Relaxed surfaces of Cr2GaN (P63/mmc)

Miller indices refer to the conventional cell with roughly a = 2.9 Å, c = 12.8 Å. A slab's termination, or an adsorbate's site, needn't be the most stable one. Unless it was free, the lattice is the bulk crystal's, which may come from another functional.

A (10-10) slab (24 Cr, 12 Ga and 12 N atoms, net moment 4.3 μB), relaxed in r2SCAN:
48
Lattice="2.963 0 0 0 12.9416 0 0 0 29.5057" pbc="T T F"
Ga 0 9.706 7.188
Cr 1.481 7.614 7.99
Cr 1.481 11.799 7.99
N 0 6.481 8.646
N 0 12.931 8.646
Cr 1.481 1.107 9.384
Cr 1.481 5.363 9.384
Ga 1.481 9.706 9.547
Ga 0 3.235 10.086
Cr 0 7.622 10.377
Cr 0 11.791 10.377
N 1.481 0.006 11.159
N 1.481 6.465 11.159
Cr 0 1.157 11.83
Cr 0 5.314 11.83
Ga 0 9.706 12
Ga 1.481 3.235 12.601
Cr 1.481 7.629 12.819
Cr 1.481 11.784 12.819
N 0 6.493 13.528
N 0 12.92 13.528
Cr 1.481 1.167 14.283
Cr 1.481 5.304 14.283
Ga 1.481 9.706 14.441
Ga 0 3.235 15.065
Cr 0 7.638 15.222
Cr 0 11.774 15.222
N 1.481 0.022 15.978
N 1.481 6.449 15.978
Cr 0 1.158 16.687
Cr 0 5.313 16.687
Ga 0 9.706 16.905
Ga 1.481 3.235 17.505
Cr 1.481 7.627 17.675
Cr 1.481 11.785 17.675
N 0 6.477 18.346
N 0 12.936 18.346
Cr 1.481 1.151 19.129
Cr 1.481 5.32 19.129
Ga 1.481 9.706 19.419
Ga 0 3.235 19.959
Cr 0 7.578 20.121
Cr 0 11.834 20.121
N 1.481 0.01 20.859
N 1.481 6.461 20.859
Cr 0 1.143 21.516
Cr 0 5.328 21.516
Ga 1.481 3.235 22.317

A (10-12) slab (24 Cr, 12 Ga and 12 N atoms, net moment 0.8 μB), relaxed in r2SCAN:
48
Lattice="2.963 0 0 0 13.8184 0 0 0 27.8432" pbc="T T F"
Cr 0 9.528 7.275
Ga 0 12.058 7.633
Cr 1.481 0.471 7.971
N 0 1.76 8.222
N 1.481 8.643 8.212
Ga 0 5.293 8.4
Cr 1.481 3.035 8.607
Cr 0 7.756 9.222
Cr 1.481 10.272 9.431
Ga 1.481 12.751 10.107
Cr 0 1.199 10.244
N 1.481 2.482 10.508
N 0 9.461 10.576
Ga 1.481 6.099 10.744
Cr 0 3.903 10.828
Cr 1.481 8.622 11.587
Cr 0 11.129 11.698
Ga 0 13.64 12.448
Cr 1.481 2.058 12.53
N 0 3.353 12.79
N 1.481 10.314 12.78
Cr 1.481 4.757 13.072
Ga 0 6.964 13.07
Cr 0 9.473 13.898
Cr 1.481 11.987 13.945
Ga 1.481 0.677 14.774
Cr 0 2.883 14.771
N 1.481 4.287 15.053
N 0 11.145 15.063
Cr 0 5.582 15.313
Ga 1.481 7.819 15.396
Cr 1.481 10.33 16.145
Cr 0 12.837 16.256
Cr 1.481 3.737 17.015
Ga 0 1.542 17.099
N 0 5.159 17.335
N 1.481 11.998 17.268
Cr 1.481 6.441 17.599
Ga 0 8.708 17.736
Cr 0 11.187 18.412
Cr 1.481 13.703 18.622
Cr 0 4.605 19.237
Ga 1.481 2.348 19.444
N 1.481 5.881 19.621
N 0 12.816 19.631
Cr 0 7.169 19.872
Ga 1.481 9.401 20.21
Cr 1.481 11.931 20.568

A (10-13) slab (40 Cr, 20 Ga and 20 N atoms, net moment 1.3 μB), relaxed in r2SCAN:
80
Lattice="5.6782 0 0 -1.0398 14.9995 0 0 0 25.1841" pbc="T T F"
N 4.612 14.89 7.316
Ga 1.415 3.213 7.927
Ga 4.241 3.186 7.941
Cr 4.438 13.226 7.973
Cr 0.078 8.206 8.076
Cr 2.926 8.211 8.081
Cr 1.632 12.996 8.052
Cr 1.369 0.508 8.346
N 1.493 6.797 8.277
N 4.332 6.794 8.276
Ga 1.505 10.374 8.328
Ga 4.355 10.456 8.268
Cr 4.203 0.501 8.453
Cr 0.087 5.406 8.469
Cr 2.928 5.408 8.476
N 0.271 13.658 9.349
N 3.104 13.696 9.354
Ga -0.067 1.931 10.142
Ga 2.751 1.934 10.136
Cr 0.08 11.847 10.141
Cr 2.945 11.843 10.14
Cr 1.363 7.024 10.281
Cr 4.204 7.021 10.285
N -0.047 5.57 10.438
N 2.79 5.57 10.439
Cr 1.419 4.14 10.585
Cr 4.259 4.136 10.589
Ga -0.004 9.23 10.562
Ga 2.851 9.231 10.565
Cr 1.675 14.263 10.626
Cr 4.515 14.264 10.664
N 1.534 12.428 11.492
N 4.376 12.42 11.496
Ga 1.266 0.652 12.381
Ga 4.099 0.652 12.386
Cr 1.403 10.609 12.361
Cr 4.242 10.608 12.356
Cr -0.144 5.752 12.455
Cr 2.696 5.751 12.459
N 1.291 4.305 12.59
N 4.134 4.305 12.594
Cr -0.109 2.858 12.729
Cr 2.729 2.859 12.726
Ga 1.326 7.958 12.798
Ga 4.159 7.959 12.803
Cr 0.143 13.002 12.829
Cr 2.982 13.001 12.823
N 0.01 11.19 13.688
N 2.852 11.182 13.692
Cr -0.129 9.346 14.52
Cr 1.166 4.474 14.595
Cr 4.006 4.471 14.599
Cr 2.71 9.347 14.559
Ga 1.534 14.379 14.619
Ga 4.389 14.38 14.622
N -0.206 3.041 14.746
N 2.635 3.041 14.745
Cr 1.221 1.589 14.899
Cr 4.062 1.587 14.903
Ga -0.186 6.68 15.042
Ga 2.674 6.677 15.048
Cr 1.441 11.767 15.044
Cr 4.305 11.763 15.043
N 1.281 9.914 15.83
N 4.114 9.952 15.835
Cr 2.497 3.202 16.708
Cr 5.338 3.204 16.715
Cr 1.222 8.109 16.732
Cr 4.056 8.102 16.838
N 1.093 1.816 16.908
N 3.932 1.814 16.907
Ga 0.03 13.154 16.916
Ga 2.88 13.236 16.856
Cr 2.499 0.399 17.103
Cr 5.347 0.405 17.108
Cr 2.753 10.614 17.133
Ga 1.184 5.424 17.243
Cr -0.053 10.384 17.211
Ga 4.01 5.398 17.257
N -0.227 8.72 17.868
